Relaxed crystal structures

NaP (P212121), relaxed in r2SCAN:
{"group": "P2_12_12_1", "cell": {"a": 6.005, "b": 5.592, "c": 10.057}, "sites": [["Na", "4a", 0.4174, 0.9063, 0.0338], ["Na", "4a", 0.1376, 0.6359, 0.331], ["P", "4a", 0.3064, 0.1376, 0.2838], ["P", "4a", 0.4292, 0.4044, 0.1331]]}

SiP (P4/m), relaxed in r2SCAN:
{"group": "P4/m", "cell": {"a": 13.115, "c": 3.502}, "sites": [["Si", "4k", 0.4259, 0.9504, 0.5], ["Si", "4k", 0.267, 0.0393, 0.5], ["Si", "4j", 0.2559, 0.8232, 0], ["P", "4j", 0.4289, 0.8401, 0], ["P", "4j", 0.177, 0.9773, 0], ["P", "4k", 0.2131, 0.7225, 0.5]]}

GeSi2P3 (P4/m), relaxed in r2SCAN:
{"group": "P4/m", "cell": {"a": 13.282, "c": 3.539}, "sites": [["Ge", "4k", 0.4224, 0.9509, 0.5], ["Si", "4k", 0.2617, 0.0384, 0.5], ["Si", "4j", 0.2539, 0.8234, 0], ["P", "4j", 0.4246, 0.8358, 0], ["P", "4j", 0.1756, 0.9757, 0], ["P", "4k", 0.2094, 0.7257, 0.5]]}

SnSi2P3 (P4/m), relaxed in r2SCAN:
{"group": "P4/m", "cell": {"a": 14.16, "c": 3.625}, "sites": [["Sn", "4k", 0.4112, 0.9545, 0.5], ["Si", "4k", 0.2459, 0.039, 0.5], ["Si", "4j", 0.243, 0.8341, 0], ["P", "4j", 0.4026, 0.8323, 0], ["P", "4j", 0.1695, 0.9773, 0], ["P", "4k", 0.1987, 0.7457, 0.5]]}

GeSi4P5 (P42/m), relaxed in r2SCAN:
{"group": "P4_2/m", "cell": {"a": 17.418, "c": 3.535}, "sites": [["Ge", "4j", 0.4403, 0.9619, 0], ["Si", "4j", 0.3231, 0.0396, 0], ["Si", "4j", 0.1929, 0.3513, 0], ["Si", "4j", 0.1163, 0.2415, 0], ["Si", "4j", 0.2106, 0.7292, 0], ["P", "4j", 0.3429, 0.725, 0], ["P", "4j", 0.167, 0.8526, 0], ["P", "4j", 0.3428, 0.1705, 0], ["P", "4j", 0.9883, 0.2476, 0], ["P", "4j", 0.1235, 0.4611, 0]]}

GaSi2P3 (P4/m), relaxed in r2SCAN:
{"group": "P4/m", "cell": {"a": 11.829, "c": 3.589}, "sites": [["Ga", "4k", 0.4537, 0.8082, 0.5], ["Si", "4k", 0.3099, 0.9574, 0.5], ["Si", "4j", 0.2373, 0.738, 0], ["P", "4j", 0.4168, 0.6863, 0], ["P", "4j", 0.192, 0.9248, 0], ["P", "4k", 0.1485, 0.6542, 0.5]]}

GeSi2P4 (I4/m), relaxed in r2SCAN:
{"group": "I4/m", "cell": {"a": 21.107, "c": 3.506}, "sites": [["Ge", "8h", 0.7349, 0.6312, 0], ["Si", "8h", 0.62, 0.6183, 0], ["Si", "8h", 0.1946, 0.0046, 0], ["P", "8h", 0.2779, 0.0726, 0], ["P", "8h", 0.0989, 0.0542, 0], ["P", "8h", 0.709, 0.4383, 0], ["P", "8h", 0.7808, 0.7325, 0]]}
